Relaxed point defects in WMo3Se8 (P-6m2)

Each is one defect in a periodic cell, named by the atoms that it adds and removes. Nearby atoms may have rearranged, and its site needn't be the most stable one. Unless it was free, the lattice is the bulk crystal's, which may come from another functional.

Ti in place of one W atom (Mo57Se152TiW18, charge -1, atomic moments summing to 0.9 μB), relaxed in r2SCAN+rVV10:
228
Lattice="11.564 8.5841 0 -1.652 14.3068 0 4.956 -2.8614 26.2155" pbc="T T T"
W 1.654 2.906 0
W -0.005 5.741 0
W 3.3 5.733 0
W 6.592 5.718 0
W 1.657 8.582 0.001
W 4.947 8.578 0.001
W 8.221 8.578 0
Ti 11.543 8.58 0
W 0.025 11.419 0.001
W 3.314 11.438 0.001
W 6.617 11.443 0
W 9.899 11.483 0
W 1.691 14.288 0
W 4.965 14.3 0
W 8.26 14.322 0
W 3.288 17.158 0
W 6.593 17.163 0
W 9.906 17.181 0
W 8.23 20.003 0.001
Se 9.881 7.615 1.648
Se 11.559 10.52 1.642
Se 0.02 13.338 1.64
Se 1.648 4.795 1.666
Se 4.943 4.761 1.66
Se -0.006 7.644 1.662
Se 3.301 7.631 1.667
Se 6.587 7.621 1.666
Se 1.667 10.48 1.667
Se 4.964 10.486 1.661
Se 8.265 10.488 1.658
Se 3.326 13.34 1.667
Se 6.617 13.352 1.661
Se 9.907 13.377 1.666
Se 1.635 16.206 1.654
Se 4.945 16.206 1.661
Se 8.253 16.224 1.662
Se 6.584 19.062 1.664
Se 9.906 19.086 1.658
Se 1.653 2.863 4.888
Se 4.958 2.862 4.891
Se 3.307 5.724 4.892
Se 6.611 5.724 4.891
Se 1.653 8.584 4.892
Se 4.958 8.585 4.891
Se 8.263 8.585 4.889
Se 11.566 8.585 4.887
Se 0.002 11.447 4.889
Se 3.305 11.446 4.891
Se 6.61 11.446 4.891
Se 9.914 11.446 4.889
Se 1.653 14.307 4.889
Se 4.958 14.308 4.892
Se 8.262 14.307 4.892
Se 11.566 14.308 4.892
Se 6.61 17.169 4.892
Se 9.914 17.169 4.891
Se 8.262 20.031 4.889
Mo 9.914 7.63 6.55
Mo 11.565 10.492 6.55
Mo 3.305 1.907 6.551
Mo 1.653 4.768 6.552
Mo 4.958 4.769 6.552
Mo 8.262 4.769 6.552
Mo 3.305 7.63 6.553
Mo 6.61 7.631 6.552
Mo 1.652 10.492 6.552
Mo 4.957 10.492 6.553
Mo 8.261 10.491 6.551
Mo 0.001 13.353 6.55
Mo 3.304 13.353 6.552
Mo 6.609 13.353 6.553
Mo 9.913 13.352 6.553
Mo 4.957 16.214 6.553
Mo 8.261 16.214 6.554
Mo 11.565 16.214 6.554
Mo 9.913 19.076 6.552
Se 1.653 2.862 8.211
Se 4.957 2.862 8.212
Se 3.306 5.723 8.212
Se 6.61 5.724 8.212
Se 9.914 5.725 8.211
Se 1.654 8.585 8.213
Se 4.959 8.585 8.212
Se 8.263 8.585 8.211
Se 11.566 8.585 8.21
Se 3.305 11.447 8.212
Se 6.61 11.446 8.212
Se 9.914 11.445 8.211
Se 1.653 14.308 8.211
Se 4.957 14.307 8.212
Se 8.262 14.307 8.213
Se 11.566 14.307 8.212
Se 6.61 17.17 8.213
Se 9.914 17.17 8.213
Se 11.565 20.031 8.211
Se 3.302 1.907 11.447
Se 1.65 4.768 11.446
Se 4.954 4.768 11.446
Se 8.258 4.768 11.446
Se 3.302 7.629 11.446
Se 6.606 7.629 11.446
Se 9.91 7.63 11.446
Se 13.214 7.63 11.446
Se 1.65 10.491 11.446
Se 4.954 10.491 11.447
Se 8.258 10.491 11.447
Se 11.562 10.491 11.447
Se 3.302 13.352 11.447
Se 6.606 13.352 11.447
Se 9.91 13.352 11.446
Se 4.954 16.213 11.447
Se 8.258 16.213 11.446
Se 11.562 16.213 11.446
Se 9.91 19.075 11.446
Mo 3.303 0 13.108
Mo 4.955 2.861 13.108
Mo 8.259 2.861 13.108
Mo 3.303 5.723 13.108
Mo 6.607 5.723 13.107
Mo 9.911 5.723 13.107
Mo 1.651 8.584 13.107
Mo 4.955 8.584 13.108
Mo 8.259 8.584 13.108
Mo 11.563 8.584 13.108
Mo 3.303 11.446 13.108
Mo 6.607 11.445 13.108
Mo 9.911 11.446 13.108
Mo 13.215 11.446 13.108
Mo 4.955 14.307 13.108
Mo 8.259 14.307 13.108
Mo 11.563 14.307 13.108
Mo 9.911 17.168 13.107
Mo 11.563 20.03 13.108
Se 3.302 1.907 14.769
Se 6.606 1.907 14.769
Se 4.954 4.768 14.769
Se 8.258 4.768 14.768
Se 3.302 7.63 14.769
Se 6.606 7.629 14.769
Se 9.91 7.629 14.769
Se 13.214 7.629 14.769
Se 1.65 10.491 14.769
Se 4.954 10.491 14.769
Se 8.258 10.49 14.769
Se 11.562 10.491 14.769
Se 3.302 13.352 14.769
Se 6.606 13.352 14.769
Se 9.91 13.352 14.769
Se 13.214 13.353 14.769
Se 8.258 16.214 14.769
Se 11.562 16.214 14.769
Se 9.91 19.075 14.768
Se 3.307 0 18.004
Se 4.958 2.861 18.003
Se 8.262 2.862 18.003
Se 3.306 5.724 18.003
Se 6.61 5.724 18.003
Se 9.915 5.724 18.003
Se 13.219 5.723 18.005
Se 4.957 8.586 18.004
Se 8.262 8.586 18.004
Se 11.567 8.585 18.004
Se 3.306 11.446 18.006
Se 6.609 11.447 18.005
Se 9.914 11.446 18.003
Se 13.218 11.446 18.003
Se 4.958 14.307 18.004
Se 8.262 14.307 18.004
Se 11.566 14.308 18.003
Se 9.915 17.17 18.004
Se 13.218 17.17 18.005
Mo 4.957 -0.954 19.666
Mo 3.305 1.907 19.663
Mo 6.61 1.907 19.663
Mo 4.957 4.769 19.662
Mo 8.262 4.769 19.662
Mo 11.566 4.769 19.664
Mo 3.305 7.63 19.664
Mo 6.609 7.631 19.663
Mo 9.913 7.631 19.663
Mo 13.218 7.63 19.664
Mo 4.957 10.492 19.666
Mo 8.261 10.492 19.664
Mo 11.565 10.492 19.663
Mo 6.609 13.353 19.664
Mo 9.913 13.353 19.663
Mo 13.217 13.353 19.662
Mo 8.262 16.215 19.663
Mo 11.566 16.215 19.664
Mo 13.217 19.076 19.666
Se 6.609 0.001 21.327
Se 4.958 2.862 21.324
Se 8.263 2.862 21.323
Se 3.306 5.723 21.324
Se 6.61 5.723 21.323
Se 9.914 5.724 21.324
Se 13.218 5.723 21.327
Se 4.958 8.585 21.326
Se 8.262 8.585 21.324
Se 11.566 8.585 21.325
Se 14.871 8.585 21.327
Se 3.306 11.446 21.329
Se 6.609 11.446 21.327
Se 9.914 11.446 21.324
Se 13.218 11.446 21.324
Se 8.262 14.308 21.325
Se 11.566 14.307 21.324
Se 9.915 17.17 21.325
Se 13.218 17.169 21.327
Se 6.604 1.934 24.55
Se 8.257 4.77 24.549
Se 6.623 7.618 24.549
Se 8.282 10.478 24.549
Se 14.863 10.516 24.55
Se 4.951 -0.926 24.574
Se 9.899 1.9 24.556
Se 4.95 4.783 24.554
Se 11.543 4.76 24.551
Se 9.92 7.625 24.555
Se 13.221 7.627 24.558
Se 4.976 10.477 24.577
Se 11.573 10.49 24.554
Se 6.591 13.345 24.562
Se 9.901 13.345 24.555
Se 13.209 13.363 24.554
Se 11.54 16.201 24.552
Se 14.862 16.225 24.559
Se 13.186 19.061 24.568

V in place of one W atom (Mo57Se152VW18, charge +1), relaxed in r2SCAN+rVV10:
228
Lattice="11.564 8.5841 0 -1.652 14.3068 0 4.956 -2.8614 26.2155" pbc="T T T"
W 1.65 2.875 0.001
W -0.002 5.731 0.001
W 3.299 5.727 0.001
W 6.6 5.723 0.001
W 1.652 8.588 0.001
W 4.954 8.583 0.001
W 8.247 8.584 0
V 11.554 8.581 0
W 0.007 11.439 0.001
W 3.306 11.445 0.001
W 6.613 11.444 0
W 9.909 11.46 0.001
W 1.661 14.301 0.001
W 4.959 14.306 0
W 8.26 14.313 0
W 3.293 17.163 0.001
W 6.603 17.169 0.001
W 9.909 17.177 0.001
W 8.248 20.021 0.001
Se 9.934 7.645 1.625
Se 11.559 10.461 1.626
Se -0.032 13.368 1.625
Se 1.643 4.774 1.664
Se 4.946 4.765 1.66
Se -0.004 7.637 1.662
Se 3.299 7.631 1.663
Se 6.602 7.626 1.663
Se 1.654 10.493 1.665
Se 4.957 10.49 1.661
Se 8.262 10.491 1.66
Se 3.305 13.348 1.663
Se 6.609 13.352 1.661
Se 9.911 13.36 1.664
Se 1.641 16.21 1.66
Se 4.949 16.212 1.66
Se 8.256 16.218 1.661
Se 6.597 19.075 1.663
Se 9.907 19.08 1.661
Se 1.652 2.862 4.894
Se 4.957 2.862 4.896
Se 3.306 5.723 4.897
Se 6.61 5.724 4.896
Se 1.653 8.585 4.897
Se 4.958 8.585 4.897
Se 8.263 8.585 4.895
Se 11.566 8.585 4.895
Se 0.001 11.447 4.895
Se 3.304 11.446 4.897
Se 6.609 11.446 4.897
Se 9.915 11.446 4.895
Se 1.652 14.307 4.894
Se 4.957 14.307 4.897
Se 8.261 14.307 4.897
Se 11.565 14.308 4.897
Se 6.61 17.169 4.897
Se 9.913 17.169 4.897
Se 8.262 20.031 4.895
Mo 3.304 1.907 6.553
Mo 1.652 4.768 6.554
Mo 4.957 4.769 6.554
Mo 8.261 4.769 6.554
Mo 3.304 7.63 6.555
Mo 6.609 7.63 6.554
Mo 9.913 7.63 6.554
Mo 1.651 10.491 6.555
Mo 4.956 10.491 6.554
Mo 8.261 10.491 6.553
Mo 11.564 10.491 6.554
Mo 0 13.352 6.554
Mo 3.303 13.353 6.554
Mo 6.608 13.352 6.555
Mo 9.912 13.352 6.555
Mo 4.956 16.213 6.554
Mo 8.26 16.213 6.556
Mo 11.564 16.214 6.555
Mo 9.912 19.076 6.554
Se 1.654 2.862 8.216
Se 4.957 2.862 8.216
Se 3.306 5.724 8.216
Se 6.61 5.724 8.216
Se 9.914 5.724 8.217
Se 1.654 8.585 8.217
Se 4.958 8.585 8.216
Se 8.262 8.585 8.216
Se 11.566 8.585 8.216
Se 3.305 11.447 8.216
Se 6.61 11.446 8.216
Se 9.914 11.446 8.216
Se 1.653 14.308 8.216
Se 4.957 14.307 8.217
Se 8.262 14.307 8.217
Se 11.566 14.307 8.217
Se 6.609 17.17 8.217
Se 9.913 17.17 8.217
Se 11.565 20.031 8.217
Se 3.302 1.907 11.447
Se 1.65 4.768 11.447
Se 4.955 4.768 11.447
Se 8.258 4.768 11.447
Se 3.302 7.629 11.447
Se 6.606 7.629 11.447
Se 9.911 7.629 11.447
Se 13.214 7.629 11.447
Se 1.65 10.491 11.447
Se 4.954 10.491 11.447
Se 8.258 10.491 11.447
Se 11.563 10.491 11.447
Se 3.302 13.352 11.448
Se 6.606 13.352 11.448
Se 9.91 13.352 11.447
Se 4.954 16.213 11.448
Se 8.258 16.213 11.447
Se 11.562 16.213 11.447
Se 9.911 19.075 11.447
Mo 3.304 0.001 13.108
Mo 4.956 2.862 13.108
Mo 8.26 2.862 13.108
Mo 3.304 5.723 13.108
Mo 6.608 5.723 13.108
Mo 9.912 5.724 13.108
Mo 1.652 8.585 13.108
Mo 4.956 8.585 13.108
Mo 8.26 8.585 13.108
Mo 11.564 8.585 13.108
Mo 3.304 11.446 13.108
Mo 6.608 11.446 13.108
Mo 9.912 11.446 13.108
Mo 13.216 11.446 13.108
Mo 4.956 14.307 13.108
Mo 8.26 14.308 13.108
Mo 11.564 14.308 13.108
Mo 9.912 17.169 13.108
Mo 11.564 20.03 13.108
Se 3.302 1.907 14.769
Se 6.606 1.907 14.769
Se 4.955 4.768 14.768
Se 8.259 4.768 14.768
Se 3.302 7.629 14.768
Se 6.606 7.629 14.768
Se 9.911 7.629 14.768
Se 13.215 7.629 14.768
Se 1.65 10.491 14.768
Se 4.954 10.49 14.768
Se 8.259 10.49 14.768
Se 11.562 10.49 14.768
Se 3.302 13.352 14.769
Se 6.607 13.352 14.768
Se 9.91 13.352 14.768
Se 13.214 13.352 14.768
Se 8.258 16.214 14.768
Se 11.562 16.213 14.768
Se 9.91 19.074 14.768
Se 3.306 0 17.999
Se 4.958 2.862 17.999
Se 8.262 2.862 17.999
Se 3.305 5.724 17.999
Se 6.61 5.724 17.999
Se 9.914 5.724 17.999
Se 13.218 5.724 18
Se 4.957 8.585 17.999
Se 8.261 8.586 17.999
Se 11.566 8.585 18
Se 3.306 11.446 17.999
Se 6.609 11.447 18
Se 9.913 11.446 17.999
Se 13.218 11.446 17.999
Se 4.958 14.307 17.999
Se 8.261 14.308 18
Se 11.565 14.308 17.999
Se 9.914 17.17 17.999
Se 13.218 17.169 17.999
Mo 4.956 -0.955 19.662
Mo 3.304 1.906 19.661
Mo 6.608 1.906 19.661
Mo 4.956 4.768 19.66
Mo 8.261 4.769 19.661
Mo 11.565 4.769 19.662
Mo 3.304 7.63 19.662
Mo 6.607 7.63 19.661
Mo 9.912 7.63 19.661
Mo 13.217 7.629 19.662
Mo 4.956 10.491 19.662
Mo 8.259 10.492 19.662
Mo 11.564 10.491 19.661
Mo 6.608 13.352 19.663
Mo 9.912 13.352 19.661
Mo 13.216 13.352 19.66
Mo 8.261 16.214 19.662
Mo 11.565 16.214 19.662
Mo 13.217 19.075 19.662
Se 6.608 0.001 21.321
Se 4.958 2.862 21.319
Se 8.262 2.862 21.319
Se 3.306 5.723 21.319
Se 6.609 5.724 21.318
Se 9.914 5.724 21.319
Se 13.219 5.723 21.321
Se 4.957 8.586 21.32
Se 8.261 8.585 21.319
Se 11.566 8.585 21.319
Se 14.871 8.585 21.321
Se 3.305 11.446 21.321
Se 6.608 11.446 21.321
Se 9.913 11.446 21.319
Se 13.218 11.446 21.319
Se 8.261 14.308 21.319
Se 11.566 14.307 21.319
Se 9.914 17.17 21.319
Se 13.218 17.17 21.321
Se 4.951 -0.985 24.59
Se 6.599 1.913 24.553
Se 9.902 1.904 24.557
Se 4.952 4.776 24.555
Se 8.255 4.77 24.554
Se 11.558 4.765 24.553
Se 6.61 7.631 24.552
Se 9.913 7.628 24.556
Se 13.218 7.629 24.556
Se 4.924 10.506 24.591
Se 8.261 10.486 24.553
Se 11.565 10.491 24.555
Se 14.867 10.498 24.552
Se 6.597 13.349 24.557
Se 9.905 13.351 24.556
Se 13.212 13.357 24.555
Se 11.553 16.214 24.554
Se 14.863 16.219 24.556
Se 13.239 19.09 24.592

V in place of one W atom (Mo57Se152VW18, charge -1), relaxed in r2SCAN+rVV10:
228
Lattice="11.564 8.5841 0 -1.652 14.3068 0 4.956 -2.8614 26.2155" pbc="T T T"
V 0.008 0.005 0
W 1.664 2.873 -0.001
W 0.008 5.729 -0.001
W 3.307 5.728 0
W 6.615 5.728 0
W 1.663 8.592 0
W 4.966 8.585 0
W 8.261 8.589 0
W 0.012 11.443 0
W 3.312 11.45 0
W 6.618 11.449 0
W 9.916 11.458 -0.001
W 1.667 14.311 -0.001
W 4.963 14.308 0
W 8.271 14.313 -0.001
W 3.31 17.171 0
W 6.613 17.175 0
W 9.92 17.176 0
W 8.264 20.028 0
Se 9.949 7.652 1.63
Se 11.571 10.463 1.631
Se -0.022 13.374 1.631
Se 1.656 4.773 1.664
Se 4.961 4.772 1.66
Se 0.008 7.637 1.66
Se 3.312 7.634 1.662
Se 6.618 7.632 1.664
Se 1.66 10.499 1.664
Se 4.965 10.494 1.66
Se 8.271 10.495 1.661
Se 3.31 13.355 1.664
Se 6.617 13.357 1.66
Se 9.922 13.358 1.663
Se 1.656 16.216 1.66
Se 4.962 16.217 1.66
Se 8.267 16.22 1.66
Se 6.614 19.082 1.664
Se 9.919 19.083 1.661
Se 1.654 2.863 4.894
Se 4.959 2.863 4.896
Se 3.307 5.724 4.896
Se 6.611 5.724 4.896
Se 1.654 8.585 4.896
Se 4.959 8.586 4.896
Se 8.264 8.585 4.894
Se 11.567 8.586 4.893
Se 0.002 11.448 4.894
Se 3.306 11.447 4.896
Se 6.61 11.447 4.896
Se 9.915 11.446 4.894
Se 1.654 14.308 4.894
Se 4.958 14.308 4.896
Se 8.262 14.308 4.896
Se 11.566 14.308 4.896
Se 6.611 17.17 4.896
Se 9.915 17.17 4.896
Se 8.263 20.032 4.894
Mo 3.306 1.908 6.556
Mo 1.654 4.769 6.557
Mo 4.959 4.77 6.557
Mo 8.263 4.77 6.557
Mo 3.306 7.631 6.557
Mo 6.611 7.631 6.557
Mo 9.915 7.632 6.556
Mo 1.653 10.493 6.557
Mo 4.958 10.493 6.557
Mo 8.262 10.492 6.556
Mo 11.566 10.492 6.556
Mo 0.002 13.354 6.556
Mo 3.305 13.354 6.557
Mo 6.61 13.354 6.558
Mo 9.914 13.353 6.557
Mo 4.958 16.215 6.557
Mo 8.262 16.215 6.558
Mo 11.566 16.215 6.558
Mo 9.914 19.077 6.556
Se 1.654 2.862 8.216
Se 4.958 2.863 8.216
Se 3.306 5.724 8.216
Se 6.611 5.725 8.217
Se 9.915 5.725 8.216
Se 1.655 8.586 8.217
Se 4.959 8.585 8.217
Se 8.263 8.586 8.216
Se 11.567 8.586 8.216
Se 3.306 11.447 8.216
Se 6.611 11.446 8.216
Se 9.915 11.446 8.216
Se 1.654 14.309 8.216
Se 4.958 14.308 8.217
Se 8.263 14.308 8.217
Se 11.567 14.308 8.217
Se 6.61 17.17 8.217
Se 9.914 17.17 8.216
Se 11.566 20.031 8.216
Se 3.302 1.906 11.447
Se 1.65 4.767 11.447
Se 4.954 4.767 11.447
Se 8.258 4.767 11.447
Se 3.302 7.629 11.447
Se 6.606 7.629 11.447
Se 9.91 7.629 11.447
Se 13.214 7.629 11.447
Se 1.65 10.49 11.447
Se 4.953 10.49 11.447
Se 8.257 10.49 11.447
Se 11.562 10.49 11.447
Se 3.301 13.351 11.447
Se 6.605 13.351 11.448
Se 9.91 13.351 11.447
Se 4.953 16.212 11.447
Se 8.257 16.213 11.447
Se 11.562 16.213 11.447
Se 9.91 19.074 11.447
Mo 3.302 -0.001 13.108
Mo 4.954 2.86 13.108
Mo 8.258 2.86 13.108
Mo 3.302 5.722 13.108
Mo 6.606 5.722 13.108
Mo 9.91 5.722 13.107
Mo 1.65 8.583 13.108
Mo 4.954 8.583 13.108
Mo 8.258 8.583 13.108
Mo 11.562 8.583 13.108
Mo 3.302 11.444 13.108
Mo 6.606 11.444 13.108
Mo 9.91 11.444 13.108
Mo 13.214 11.445 13.108
Mo 4.954 14.306 13.108
Mo 8.258 14.306 13.108
Mo 11.562 14.306 13.108
Mo 9.91 17.167 13.107
Mo 11.562 20.029 13.108
Se 3.302 1.906 14.768
Se 6.606 1.906 14.769
Se 4.954 4.767 14.768
Se 8.258 4.767 14.768
Se 3.301 7.629 14.768
Se 6.606 7.629 14.768
Se 9.91 7.629 14.768
Se 13.214 7.629 14.768
Se 1.649 10.49 14.768
Se 4.954 10.49 14.769
Se 8.258 10.49 14.768
Se 11.562 10.49 14.768
Se 3.302 13.351 14.769
Se 6.606 13.351 14.768
Se 9.91 13.352 14.768
Se 13.214 13.352 14.768
Se 8.258 16.213 14.768
Se 11.561 16.213 14.768
Se 9.91 19.074 14.768
Se 3.307 0.001 17.999
Se 4.959 2.862 17.999
Se 8.263 2.863 17.999
Se 3.306 5.725 17.999
Se 6.61 5.725 17.999
Se 9.915 5.724 17.999
Se 13.219 5.724 17.999
Se 4.958 8.586 17.999
Se 8.262 8.586 17.999
Se 11.567 8.585 17.999
Se 3.306 11.447 17.999
Se 6.61 11.447 18
Se 9.914 11.447 17.999
Se 13.219 11.447 17.999
Se 4.958 14.308 17.999
Se 8.262 14.308 17.999
Se 11.567 14.308 17.999
Se 9.915 17.17 17.999
Se 13.219 17.17 18
Mo 4.958 -0.953 19.659
Mo 3.306 1.908 19.659
Mo 6.61 1.908 19.658
Mo 4.958 4.77 19.658
Mo 8.262 4.77 19.658
Mo 11.567 4.77 19.658
Mo 3.306 7.632 19.659
Mo 6.61 7.632 19.659
Mo 9.914 7.631 19.658
Mo 13.219 7.631 19.659
Mo 4.958 10.493 19.659
Mo 8.262 10.493 19.659
Mo 11.566 10.493 19.658
Mo 6.61 13.354 19.659
Mo 9.914 13.354 19.658
Mo 13.218 13.354 19.658
Mo 8.263 16.215 19.658
Mo 11.567 16.216 19.659
Mo 13.219 19.077 19.659
Se 6.61 0.001 21.322
Se 4.959 2.863 21.319
Se 8.263 2.863 21.319
Se 3.307 5.724 21.32
Se 6.61 5.724 21.319
Se 9.915 5.724 21.319
Se 13.22 5.724 21.322
Se 4.958 8.586 21.322
Se 8.263 8.586 21.32
Se 11.567 8.586 21.32
Se 14.871 8.585 21.322
Se 3.306 11.447 21.322
Se 6.61 11.447 21.322
Se 9.915 11.447 21.32
Se 13.219 11.447 21.319
Se 8.263 14.309 21.32
Se 11.567 14.308 21.32
Se 9.915 17.17 21.32
Se 13.219 17.17 21.322
Se 4.963 -0.982 24.584
Se 6.612 1.912 24.551
Se 9.917 1.911 24.555
Se 4.964 4.776 24.555
Se 8.268 4.773 24.553
Se 11.574 4.771 24.551
Se 6.616 7.638 24.551
Se 9.921 7.633 24.555
Se 13.227 7.633 24.554
Se 4.934 10.512 24.584
Se 8.266 10.493 24.551
Se 11.573 10.495 24.554
Se 14.878 10.497 24.551
Se 6.612 13.355 24.554
Se 9.918 13.356 24.555
Se 13.223 13.359 24.554
Se 11.57 16.221 24.551
Se 14.875 16.222 24.554
Se 13.253 19.097 24.585

V in place of one W atom (Mo57Se152VW18, atomic moments summing to 1 μB), relaxed in r2SCAN+rVV10:
228
Lattice="11.564 8.5841 0 -1.652 14.3068 0 4.956 -2.8614 26.2155" pbc="T T T"
W 1.641 2.873 0.005
W -0.014 5.725 0.005
W 3.289 5.721 0.005
W 6.59 5.717 0.005
W 1.643 8.58 0.005
W 4.943 8.576 0.005
W 8.234 8.578 0.005
V 11.542 8.577 0.005
W -0.002 11.43 0.005
W 3.295 11.438 0.005
W 6.602 11.438 0.005
W 9.896 11.455 0.005
W 1.655 14.295 0.005
W 4.948 14.3 0.005
W 8.249 14.307 0.005
W 3.282 17.157 0.005
W 6.592 17.162 0.005
W 9.899 17.171 0.005
W 8.237 20.013 0.005
Se 9.919 7.637 1.63
Se 11.55 10.462 1.629
Se -0.036 13.36 1.628
Se 1.636 4.772 1.668
Se 4.938 4.76 1.664
Se -0.013 7.632 1.666
Se 3.291 7.626 1.668
Se 6.591 7.621 1.668
Se 1.646 10.485 1.669
Se 4.949 10.484 1.665
Se 8.252 10.485 1.665
Se 3.298 13.342 1.668
Se 6.6 13.348 1.665
Se 9.901 13.356 1.668
Se 1.632 16.205 1.664
Se 4.94 16.207 1.665
Se 8.247 16.213 1.666
Se 6.587 19.068 1.667
Se 9.898 19.076 1.665
Se 1.652 2.862 4.894
Se 4.957 2.861 4.895
Se 3.305 5.723 4.896
Se 6.61 5.723 4.895
Se 1.652 8.584 4.896
Se 4.957 8.585 4.896
Se 8.262 8.584 4.894
Se 11.565 8.585 4.894
Se 0.001 11.447 4.894
Se 3.304 11.446 4.896
Se 6.609 11.446 4.896
Se 9.914 11.446 4.894
Se 1.652 14.306 4.894
Se 4.957 14.307 4.896
Se 8.261 14.307 4.896
Se 11.565 14.307 4.896
Se 6.609 17.168 4.896
Se 9.913 17.168 4.896
Se 8.261 20.031 4.894
Mo 3.304 1.907 6.553
Mo 1.653 4.768 6.555
Mo 4.957 4.769 6.555
Mo 8.261 4.769 6.555
Mo 3.305 7.63 6.555
Mo 6.609 7.63 6.554
Mo 9.913 7.63 6.554
Mo 1.652 10.491 6.555
Mo 4.956 10.491 6.555
Mo 8.261 10.491 6.554
Mo 11.565 10.491 6.554
Mo 0 13.353 6.554
Mo 3.304 13.353 6.554
Mo 6.608 13.353 6.556
Mo 9.913 13.352 6.555
Mo 4.957 16.214 6.555
Mo 8.26 16.214 6.556
Mo 11.564 16.214 6.556
Mo 9.912 19.076 6.554
Se 1.653 2.862 8.215
Se 4.957 2.862 8.215
Se 3.306 5.723 8.215
Se 6.61 5.723 8.215
Se 9.913 5.724 8.215
Se 1.653 8.585 8.216
Se 4.958 8.585 8.215
Se 8.262 8.585 8.215
Se 11.565 8.585 8.215
Se 3.305 11.446 8.215
Se 6.61 11.445 8.215
Se 9.913 11.445 8.215
Se 1.653 14.308 8.215
Se 4.957 14.307 8.215
Se 8.261 14.307 8.216
Se 11.565 14.307 8.216
Se 6.609 17.169 8.216
Se 9.913 17.17 8.216
Se 11.565 20.03 8.215
Se 3.302 1.907 11.448
Se 1.65 4.768 11.448
Se 4.955 4.768 11.448
Se 8.258 4.768 11.448
Se 3.302 7.63 11.448
Se 6.606 7.63 11.448
Se 9.91 7.63 11.448
Se 13.214 7.63 11.448
Se 1.65 10.491 11.448
Se 4.954 10.491 11.448
Se 8.258 10.491 11.448
Se 11.563 10.491 11.448
Se 3.302 13.352 11.448
Se 6.606 13.352 11.448
Se 9.91 13.352 11.448
Se 4.954 16.213 11.448
Se 8.258 16.214 11.447
Se 11.562 16.213 11.447
Se 9.91 19.075 11.447
Mo 3.303 0 13.108
Mo 4.955 2.862 13.108
Mo 8.259 2.861 13.108
Mo 3.303 5.723 13.108
Mo 6.607 5.723 13.108
Mo 9.911 5.723 13.108
Mo 1.651 8.584 13.108
Mo 4.955 8.584 13.108
Mo 8.259 8.584 13.108
Mo 11.563 8.584 13.108
Mo 3.303 11.446 13.108
Mo 6.607 11.445 13.108
Mo 9.911 11.446 13.108
Mo 13.215 11.446 13.108
Mo 4.955 14.307 13.108
Mo 8.259 14.307 13.108
Mo 11.563 14.307 13.108
Mo 9.911 17.168 13.108
Mo 11.563 20.03 13.108
Se 3.302 1.907 14.769
Se 6.606 1.907 14.769
Se 4.955 4.768 14.769
Se 8.258 4.768 14.768
Se 3.302 7.63 14.768
Se 6.606 7.629 14.768
Se 9.91 7.629 14.768
Se 13.214 7.629 14.769
Se 1.65 10.491 14.769
Se 4.954 10.491 14.769
Se 8.259 10.491 14.768
Se 11.562 10.491 14.769
Se 3.302 13.352 14.769
Se 6.607 13.352 14.769
Se 9.91 13.352 14.768
Se 13.214 13.353 14.768
Se 8.258 16.214 14.768
Se 11.562 16.214 14.768
Se 9.91 19.075 14.768
Se 3.306 0 18.002
Se 4.958 2.861 18.002
Se 8.262 2.862 18.002
Se 3.305 5.724 18.002
Se 6.609 5.724 18.001
Se 9.914 5.724 18.002
Se 13.218 5.723 18.003
Se 4.957 8.585 18.003
Se 8.261 8.585 18.003
Se 11.566 8.584 18.003
Se 3.305 11.446 18.003
Se 6.609 11.446 18.003
Se 9.913 11.446 18.002
Se 13.217 11.446 18.002
Se 4.957 14.307 18.003
Se 8.261 14.307 18.003
Se 11.565 14.308 18.002
Se 9.914 17.169 18.003
Se 13.218 17.169 18.003
Mo 4.957 -0.954 19.663
Mo 3.305 1.907 19.662
Mo 6.609 1.907 19.662
Mo 4.957 4.769 19.662
Mo 8.261 4.769 19.662
Mo 11.565 4.769 19.663
Mo 3.305 7.63 19.663
Mo 6.608 7.63 19.662
Mo 9.913 7.63 19.663
Mo 13.217 7.63 19.664
Mo 4.956 10.491 19.663
Mo 8.26 10.492 19.663
Mo 11.565 10.491 19.662
Mo 6.608 13.353 19.664
Mo 9.913 13.353 19.663
Mo 13.217 13.353 19.662
Mo 8.261 16.214 19.663
Mo 11.565 16.214 19.663
Mo 13.217 19.075 19.663
Se 6.608 0.001 21.324
Se 4.957 2.862 21.321
Se 8.261 2.862 21.322
Se 3.305 5.723 21.322
Se 6.609 5.723 21.321
Se 9.913 5.723 21.322
Se 13.218 5.722 21.324
Se 4.957 8.585 21.323
Se 8.261 8.585 21.322
Se 11.565 8.585 21.322
Se 14.87 8.584 21.324
Se 3.305 11.446 21.323
Se 6.608 11.445 21.324
Se 9.913 11.446 21.322
Se 13.217 11.446 21.322
Se 8.261 14.307 21.322
Se 11.565 14.307 21.322
Se 9.914 17.169 21.322
Se 13.217 17.169 21.324
Se 4.942 -0.983 24.596
Se 6.592 1.911 24.557
Se 9.894 1.899 24.561
Se 4.943 4.771 24.559
Se 8.247 4.765 24.558
Se 11.547 4.76 24.557
Se 6.602 7.624 24.556
Se 9.905 7.623 24.56
Se 13.208 7.624 24.56
Se 4.92 10.498 24.598
Se 8.254 10.481 24.557
Se 11.556 10.486 24.559
Se 14.857 10.495 24.556
Se 6.588 13.343 24.561
Se 9.896 13.345 24.56
Se 13.203 13.352 24.559
Se 11.543 16.207 24.558
Se 14.854 16.215 24.56
Se 13.223 19.082 24.595
